Relaxed surfaces of SrRb2Ti2O6 (I4/mmm)

Miller indices refer to the conventional cell with roughly a = 3.9 Å, c = 22.5 Å. A slab's termination, or an adsorbate's site, needn't be the most stable one. Unless it was free, the lattice is the bulk crystal's, which may come from another functional.

A (001) slab (6 O, 2 Rb, 1 Sr and 2 Ti atoms), relaxed in r2SCAN:
11
Lattice="3.8933 0 0 0 3.8933 0 0 0 24.3207" pbc="T T F"
Rb 0 0 7.961
O 1.947 1.947 8.312
Ti 1.947 1.947 10.032
O 1.947 0 10.508
O 0 1.947 10.508
Sr 0 0 12.16
O 1.947 0 13.812
O 0 1.947 13.812
Ti 1.947 1.947 14.288
O 1.947 1.947 16.009
Rb 0 0 16.36

A (211) slab (72 O, 24 Rb, 12 Sr and 24 Ti atoms), relaxed in r2SCAN:
132
Lattice="11.4346 0 0 -3.9768 16.951 0 0 0 26.3147" pbc="T T F"
Rb 6.165 7.847 7.765
Sr 0.096 0.185 8.019
O 1.741 6.481 8.019
Rb 3.577 15.974 8.044
O -0.041 14.818 8.113
Rb 1.34 12.417 8.187
O -3.25 14.215 8.224
O -1.316 5.658 8.331
O 6.962 5.204 8.428
O 4.976 13.619 8.366
O 1.215 2.039 8.791
Rb 3.145 4.34 8.809
O 9.619 1.262 8.943
Ti 0.287 6.557 8.917
O -0.598 10.766 8.881
Ti -1.554 14.849 8.938
Ti 6.477 14.103 9.119
Ti 8.43 5.756 9.189
O 7.296 9.902 9.152
O -2.032 16.532 9.504
Sr -0.665 3.406 9.624
Rb 6.72 2.677 9.726
O -0.002 8.176 9.697
Sr -2.626 11.728 9.653
O 6.263 15.815 9.693
Rb 4.693 11.07 9.778
O 8.116 7.403 9.886
O 3.802 1.931 10.139
O 1.852 10.493 10.197
Ti 2.13 1.521 10.328
Ti 0.159 10.051 10.301
O 0.557 5.491 10.449
O -1.437 13.918 10.511
O 7.602 0.058 10.607
Ti 9.292 0.531 10.636
O 6.803 13.162 10.644
O 8.793 4.724 10.677
Ti 7.245 9.014 10.702
Rb 2.756 7.863 10.807
O 5.559 8.553 10.799
Rb 0.773 16.28 10.865
O 1.288 3.025 11.251
O -0.754 11.504 11.445
O 9.44 2.244 11.459
Sr -3.313 15.361 11.514
Rb 5.992 5.927 11.648
Sr -1.335 6.978 11.556
Rb 4.013 14.336 11.621
O 7.537 10.772 11.664
O 3.134 5.243 11.909
O 1.13 13.708 12.047
O 1.992 0.454 12.076
Ti 1.476 4.805 12.128
Ti -0.515 13.225 12.214
O -0.022 8.966 12.29
O 6.116 16.615 12.304
Ti 8.634 3.819 12.522
O 8.125 8.176 12.515
O 6.948 3.447 12.605
O 5 11.91 12.648
Ti 6.688 12.251 12.572
Rb 4.179 2.803 12.793
Rb 2.174 11.24 12.86
O 0.635 6.414 13.039
Sr -0.006 1.802 13.085
O -1.407 14.892 13.068
Sr -1.982 10.251 13.23
O 6.876 14.111 13.247
O 8.811 5.638 13.276
Rb 7.272 0.812 13.455
Rb 5.267 9.25 13.521
O 4.446 0.142 13.667
O 2.498 8.605 13.71
Ti -1.219 16.752 13.743
O 1.322 3.877 13.8
Ti 0.812 8.233 13.793
O 9.469 3.087 14.025
O -0.647 12.388 14.011
Ti 5.984 15.778 14.101
Ti 7.97 7.247 14.187
O 7.454 11.599 14.239
O 4.34 15.296 14.268
O 6.312 6.81 14.406
O 1.909 1.28 14.651
Rb 3.454 6.126 14.666
Rb 1.456 14.667 14.694
Sr -0.653 5.074 14.759
Sr -2.653 13.643 14.801
O 10.201 0.548 14.87
O 0.006 9.808 14.856
O 8.158 9.027 15.064
O 3.887 3.499 15.515
Rb 6.69 4.19 15.508
Rb 4.696 12.723 15.45
Ti 2.201 3.038 15.613
O 0.653 7.328 15.638
Ti 0.154 11.522 15.679
O 1.844 11.994 15.708
O -1.334 15.841 15.671
O 6.906 15.085 15.804
O 8.889 6.561 15.865
Ti 9.287 2.002 16.014
Ti 7.316 10.532 15.987
O 7.594 1.56 16.118
O 5.644 10.122 16.176
O 1.33 4.649 16.429
Rb 4.753 0.983 16.537
O 9.448 3.876 16.618
Rb 2.726 9.375 16.588
O -0.793 13.188 16.622
Sr 0.638 0.324 16.662
Sr -1.323 8.646 16.69
O 7.502 12.472 16.811
Ti 1.016 6.296 17.126
O 2.15 2.151 17.163
Ti -1.007 14.901 17.196
O 10.044 1.286 17.434
Ti 9.159 5.495 17.397
O -0.173 10.791 17.372
Ti 7.024 14.154 17.376
Rb 6.301 7.712 17.506
O 8.232 10.013 17.524
O 2.485 6.848 17.887
O 0.493 15.384 17.949
O -0.672 6.395 17.983
O -2.715 14.788 18.091
Rb 4.129 16.587 18.128
O 5.51 14.186 18.202
O 7.705 5.571 18.296
Sr -2.084 11.868 18.295
Rb 1.892 13.03 18.271
Rb 3.281 4.205 18.549
